Relaxed surfaces of LaNa3Mo4O12 (Im-3)

Miller indices refer to the conventional cell with roughly a = 7.8 Å. A slab's termination, or an adsorbate's site, needn't be the most stable one. Unless it was free, the lattice is the bulk crystal's, which may come from another functional.

A (100) slab (3 La, 12 Mo, 9 Na and 36 O atoms, net moment 1 μB), relaxed in r2SCAN with the first 20 atoms held:
60
Lattice="7.7632 0 0 -0.0168 7.7632 0 0 0 25.6278" pbc="T T F"
Na 3.873 0.008 11.722
Na 7.755 0.008 11.722
O 2.187 1.776 11.723
O 5.546 1.78 11.742
La 3.865 3.89 11.722
Na 7.746 3.89 11.722
O 2.183 6 11.702
O 5.542 6.004 11.721
O 1.751 3.874 13.399
O 5.975 3.895 13.404
O 7.746 1.694 13.489
O 7.718 6.098 13.493
Mo 1.924 1.953 13.662
Mo 5.806 1.953 13.662
Mo 1.916 5.835 13.662
Mo 5.797 5.835 13.662
O 3.865 2.212 13.836
O 3.877 5.572 13.832
O 2.097 0.033 13.926
O 5.636 0.012 13.921
O 1.559 1.904 7.895
O 6.141 1.975 7.87
Na 4.465 3.871 7.872
O 6.131 5.774 7.885
O 1.54 5.88 7.889
Na 0.057 3.881 7.975
Na 3.865 0.045 8.083
La 7.724 0.024 8.056
O 2.149 0.012 9.628
O 3.851 2.224 9.572
O 3.864 5.552 9.559
O 5.597 7.757 9.606
Mo 1.937 1.947 9.746
Mo 1.93 5.825 9.73
Mo 5.812 1.942 9.778
Mo 5.803 5.833 9.767
O 1.72 3.886 9.947
O 0.008 1.647 10.041
O 5.989 3.9 9.986
O 7.739 6.132 10.031
O 1.683 2.144 15.624
O 6.075 2.148 15.601
O 6.078 5.641 15.619
Na 3.852 3.914 15.724
Na 7.752 3.905 15.698
O 1.651 5.673 15.651
Na 3.848 7.745 15.743
La 7.74 7.743 15.689
O 5.801 0.007 17.317
O 1.952 0.046 17.419
O 3.887 1.995 17.443
Mo 1.929 2.003 17.47
Mo 5.813 1.992 17.465
Mo 1.918 5.801 17.548
O 3.888 5.79 17.505
Mo 5.804 5.78 17.487
O 7.735 1.863 17.717
O 5.834 3.887 17.735
O 1.905 3.854 17.794
O 7.711 5.921 17.783

A (310) slab (5 La, 20 Mo, 15 Na and 60 O atoms, net moment 1 μB), relaxed in r2SCAN with the first 35 atoms held:
100
Lattice="7.7632 0 0 -3.8481 12.2827 0 0 0 27.5327" pbc="T T F"
O 0.045 12.195 11.745
Na 0.008 6.131 12.049
Na 3.89 6.131 12.049
Mo -1.916 12.272 12.049
Mo 1.966 12.272 12.049
O 7.735 0.066 12.353
O -1.754 8.217 12.745
O 1.784 8.229 12.727
O 2.2 1.796 12.829
O 5.559 1.777 12.827
O 3.882 3.919 13.085
Mo 1.941 3.672 13.276
Mo 5.822 3.672 13.276
Na 0.017 9.813 13.276
La 3.898 9.813 13.276
O 0 3.425 13.466
O 1.682 5.548 13.722
O -1.678 5.568 13.724
O -1.751 11.398 13.825
O 1.788 11.41 13.806
O 3.91 7.278 14.199
Na -0.008 1.213 14.502
Na 3.873 1.213 14.502
Mo -1.932 7.355 14.502
Mo 1.949 7.355 14.502
O -0.012 7.432 14.806
O 2.111 3.3 15.198
O 5.649 3.311 15.18
O -2.187 9.142 15.28
O 2.217 9.161 15.283
O 3.898 11.284 15.539
La 0 4.896 15.729
Na 3.882 4.896 15.729
Mo -1.924 11.037 15.729
Mo 1.958 11.037 15.729
O 2.153 12.029 7.584
O -2.022 12.006 7.678
O 1.998 5.944 8.007
O 5.8 5.95 8.007
O 0.006 1.597 8.399
Na 3.905 10.535 8.375
Mo 1.832 1.245 8.536
Mo 5.848 1.217 8.498
Na 3.907 7.237 8.475
La -0.003 7.317 8.6
O 3.882 1.078 8.727
O 2.235 3.146 8.744
O 5.562 3.153 8.733
O -2.039 8.826 8.918
O 2.092 8.799 8.921
O 0.003 4.797 9.358
Na -0.133 11.045 9.422
Mo 1.947 4.92 9.481
Mo 5.846 4.899 9.483
O 3.902 5.014 9.848
O 1.734 0.933 10.344
O 6.015 0.922 10.327
O -1.618 6.686 10.478
O 1.639 6.682 10.484
O 0.021 8.876 10.603
La 3.892 2.546 10.812
Mo -1.942 8.622 10.783
Mo 1.975 8.63 10.773
Na -0.015 2.541 10.869
O 3.894 8.364 10.994
O 1.816 4.021 11.315
O 5.955 4.026 11.296
O -2.155 10.476 11.254
O 2.208 10.476 11.252
O 0.02 10.779 16.003
O 2.194 0.688 16.14
O 5.542 0.697 16.133
O 2.126 6.432 16.289
O 5.641 6.425 16.284
O -0.016 2.361 16.751
Mo 5.793 2.458 16.949
Na 3.888 8.364 16.906
Mo 1.954 2.452 16.963
Na 0.014 8.531 16.973
O 3.881 2.572 17.117
O 1.73 4.2 17.825
O 6.023 4.195 17.824
O -2.104 10.937 17.795
O 2.138 10.938 17.798
La 3.872 0.129 18.047
Na -0.015 0.17 17.955
O -0.001 6.235 18.133
Mo 5.812 6.15 18.182
Mo 1.951 6.153 18.181
O 3.882 5.962 18.519
O 1.947 1.575 18.695
O 5.802 1.577 18.68
O -1.944 8.01 18.78
O 1.954 8.006 18.793
Na -0.011 3.024 19.119
Na 3.878 3.674 19.055
Mo -1.98 9.78 19.265
Mo 2.011 9.785 19.272
O 0.009 10.088 19.313
O 3.901 9.811 19.605

A (110) slab (2 La, 8 Mo, 6 Na and 24 O atoms, net moment 3.4 μB), relaxed in r2SCAN with the first 16 atoms held:
40
Lattice="6.7183 0 0 -2.2524 6.35 0 0 0 26.3115" pbc="T T F"
O 1.983 3.351 11.7
Mo 1.116 1.588 11.76
Na 4.476 1.588 11.76
Na -0.01 4.763 11.76
Mo 3.349 4.763 11.76
O -2.002 6.174 11.821
O -0.243 2.227 12.997
O 2.277 5.838 13.008
O 2.189 1.041 13.315
O 4.209 3.946 13.304
O -0.053 4.817 14.196
La 0 0 14.502
Mo 3.359 0 14.502
Mo -1.126 3.175 14.502
Na 2.233 3.175 14.502
O 4.519 1.533 14.808
O 1.915 0.942 8.047
O 4.345 4.204 8.039
O 0.366 4.497 8.648
O 4.511 1.559 8.706
Na 6.525 0.12 8.814
Mo 3.214 0.023 8.978
Mo 5.516 3.252 9.028
La 2.32 3.098 9.107
O 0.103 2.229 10.098
O 2.472 5.467 10.139
O 2.607 0.917 10.583
O 4.505 3.604 10.596
O 0.399 2.322 15.566
O 2.41 5.196 15.563
O 2.441 0.29 16.374
O 5.019 3.955 16.37
O 6.525 0.132 16.891
O 2.625 2.903 17.01
Mo 1.194 1.593 17.108
Mo 3.369 4.681 17.104
Na 4.572 1.517 17.221
Na 0.257 4.575 17.531
O 0.522 2.164 18.586
O 2.615 5.125 18.586

A (211) slab (4 La, 16 Mo, 12 Na and 48 O atoms, net moment 1.1 μB), relaxed in r2SCAN with the first 28 atoms held:
80
Lattice="6.7183 0 0 -0.0194 10.9907 0 0 0 28.3127" pbc="T T F"
O 0.053 1.449 12.073
O 2.509 2.65 12.412
Na 2.243 5.464 12.572
Mo 5.602 5.464 12.572
La 2.233 10.959 12.572
Mo 5.592 10.959 12.572
O 1.976 8.278 12.733
O 4.433 9.478 13.072
O 4.242 6.635 13.325
O 4.736 3.966 13.504
O 4.441 1.157 13.612
O 0.044 10.649 14.121
Na 0.01 2.712 14.156
Mo 3.369 2.712 14.156
O 6.674 5.766 14.192
Na 0 8.208 14.156
Mo 3.359 8.208 14.156
O 2.297 4.267 14.701
O 2.002 1.459 14.808
O 2.476 9.78 14.987
O 2.286 6.937 15.241
O 4.742 8.137 15.58
Mo 1.126 5.456 15.74
La 4.485 5.456 15.74
Mo 1.116 10.951 15.74
Na 4.476 10.951 15.74
O 4.229 2.774 15.901
O 6.685 3.975 16.24
O 1.937 5.907 8.019
Na 2.562 8.186 8.013
O 2.504 10.465 8.016
O 4.983 0.531 8.285
O 4.284 4.171 8.304
Mo 5.041 2.424 8.425
O 4.476 6.794 8.895
Na 0.285 10.593 9.055
O 0.487 8.147 9.238
Mo 3.163 5.482 9.252
Mo 3.39 0.209 9.358
La 6.509 5.686 9.416
O 6.362 2.892 9.597
O 2.131 4.055 9.965
O 1.964 1.168 10.15
O 2.269 6.668 10.532
O 2.59 9.531 10.481
O 4.575 5.125 10.945
Mo 1.132 8.273 10.942
O 4.443 0.294 11.014
Mo 1.15 2.762 11.005
Na 4.339 8.03 11.05
Na 4.627 2.779 11.365
O 0.049 9.784 11.508
O 6.462 6.967 11.592
O 0.236 4.288 11.883
O 6.465 1.146 16.491
O 0.237 9.472 16.639
O 6.672 6.619 16.824
Na 2.48 8.518 17.128
Na 2.205 2.595 17.243
Mo 5.601 2.745 17.315
Mo 5.616 8.239 17.35
O 2.163 0.179 17.398
O 2.292 4.988 17.417
O 4.531 9.857 17.897
O 4.846 4.441 17.971
O 4.162 6.99 18.107
O 4.364 1.632 18.302
O 0.184 2.623 18.66
Na 0.228 5.007 18.746
La 0.105 0.228 18.936
Mo 3.435 5.426 18.893
Mo 3.522 0.081 19.028
O 6.511 8.468 19.239
O 2.491 9.34 19.716
O 1.764 6.25 19.901
O 2.192 0.909 19.974
Mo 1.363 7.998 19.976
O 4.88 0.133 20.298
O 3.712 4.504 20.345
Na 3.901 2.331 20.818

A (211) slab (8 La, 32 Mo, 24 Na and 96 O atoms, net moment 3.6 μB), relaxed in r2SCAN with the first 60 atoms held:
160
Lattice="10.9907 0 0 0.0237 13.4366 0 0 0 28.4203" pbc="T T F"
O 8.165 6.447 11.867
O 8.176 13.166 11.867
Mo 5.478 3.35 12.028
Mo 10.973 3.35 12.028
La 5.484 6.709 12.028
Na 10.979 6.709 12.028
Mo 5.489 10.068 12.028
Mo 10.985 10.068 12.028
La 5.495 13.427 12.028
Na 10.991 13.427 12.028
O 2.791 0.252 12.188
O 2.803 6.97 12.188
O 3.999 4.511 12.527
O 4.01 11.23 12.527
O 1.156 4.707 12.781
O 1.168 11.425 12.781
O 9.476 4.218 12.96
O 9.488 10.937 12.96
O 6.669 4.518 13.067
O 6.68 11.236 13.067
Na 2.724 2.228 13.612
O 5.166 2.18 13.576
Na 8.219 2.228 13.612
O 0.282 2.277 13.648
Mo 2.73 5.587 13.612
Mo 8.225 5.587 13.612
Na 2.736 8.946 13.612
O 5.178 8.898 13.576
Na 8.231 8.946 13.612
O 0.294 8.995 13.648
Mo 2.742 12.306 13.612
Mo 8.237 12.306 13.612
O 9.782 6.657 14.156
O 9.794 13.375 14.156
O 6.962 0.238 14.264
O 6.974 6.956 14.264
O 4.304 6.468 14.443
O 4.316 13.186 14.443
O 1.461 6.663 14.697
O 1.473 13.381 14.697
O 2.657 4.205 15.035
O 2.669 10.923 15.035
Mo 5.466 1.107 15.196
Mo 10.961 1.107 15.196
Na 5.472 4.466 15.196
La 10.967 4.466 15.196
Mo 5.478 7.825 15.196
Mo 10.973 7.825 15.196
Na 5.484 11.184 15.196
La 10.979 11.184 15.196
O 8.286 4.727 15.357
O 8.298 11.446 15.357
O 9.482 2.269 15.695
O 9.494 8.987 15.695
O 6.639 2.464 15.949
O 6.651 9.183 15.949
O 3.969 1.976 16.128
O 3.981 8.694 16.128
O 1.161 2.275 16.236
O 1.173 8.994 16.236
O 5.166 7.461 7.293
O 0.069 0.421 7.57
O 5.67 11.377 7.554
Na 6.567 9.284 7.743
O 11.001 11.113 7.696
O 0.323 4.479 7.775
O 5.575 4.726 7.753
Mo 5.339 6.264 8.514
O 2.51 1.879 8.731
O 2.331 8.502 8.731
Mo 10.879 12.543 8.77
La 10.939 2.355 8.859
Na 6.01 2.78 8.854
O 9.535 6.904 8.941
La 10.845 9.156 8.934
Mo 10.875 5.66 9.036
O 8.474 9.307 9.046
Mo 5.492 12.37 8.957
O 8.448 2.453 9.1
O 9.24 13.12 9.346
O 6.551 0.352 9.522
O 6.704 6.917 9.522
O 3.935 6.365 9.729
O 3.899 13.032 9.734
O 1.108 13.379 9.943
O 1.129 6.586 10.059
Mo 2.736 1.17 10.332
O 10.757 11.094 10.324
Mo 8.233 1.107 10.385
O 10.432 4.426 10.363
Mo 2.723 7.933 10.368
Mo 8.252 7.894 10.388
O 5.879 11.321 10.47
Na 8.125 4.34 10.646
Na 2.795 4.518 10.556
O 5.818 4.48 10.584
Na 8.307 11.121 10.553
Na 2.498 11.371 10.669
O 4.314 2.142 10.943
O 4.271 8.902 10.935
O 1.481 2.578 11.008
O 1.494 9.213 11.125
O 9.861 1.88 11.233
O 9.839 8.692 11.268
O 6.992 2.168 11.545
O 6.964 8.902 11.495
Na 8.168 0.028 16.597
Na 2.949 6.501 16.556
Na 8.184 6.753 16.597
Na 2.964 13.214 16.558
Mo 2.692 3.371 16.753
Mo 8.214 3.398 16.771
O 10.613 6.691 16.793
Mo 2.693 10.09 16.753
Mo 8.224 10.115 16.778
O 10.618 13.417 16.791
O 5.686 0.056 16.933
O 5.691 6.779 16.916
O 4.348 4.377 17.257
O 1.472 4.756 17.338
O 4.349 11.097 17.265
O 1.472 11.501 17.321
O 9.894 4.196 17.623
O 9.904 10.917 17.625
O 7.022 4.481 17.894
O 7.023 11.192 17.912
Na 10.641 2.118 18.014
Na 10.649 8.834 18.01
La 5.424 2.282 18.23
La 5.437 9.005 18.221
O 8.131 1.927 18.259
O 8.15 8.641 18.257
Mo 0.02 5.545 18.482
Mo 5.46 5.512 18.482
Mo 5.468 12.231 18.493
Mo 0.028 12.263 18.481
O 2.91 2.525 18.686
O 2.924 9.231 18.686
O 3.774 6.517 19.086
O 3.795 13.26 19.076
Mo 2.272 0.873 19.32
Mo 2.284 7.579 19.318
O 9.233 6.145 19.381
O 9.242 12.869 19.381
O 0.491 0.677 19.456
O 0.501 7.4 19.453
O 6.379 0.261 19.611
O 6.389 6.981 19.6
Mo 8.155 0.863 19.816
O 5.234 4.209 19.772
Mo 8.167 7.577 19.813
O 5.22 10.939 19.778
Na 8.316 4.098 19.918
O 0.684 4.754 19.887
Na 8.365 10.808 19.913
O 0.687 11.462 19.881
Na 2.936 4.339 20.143
Na 2.931 11.05 20.14
O 8.445 8.755 21.049
O 8.432 2.041 21.051
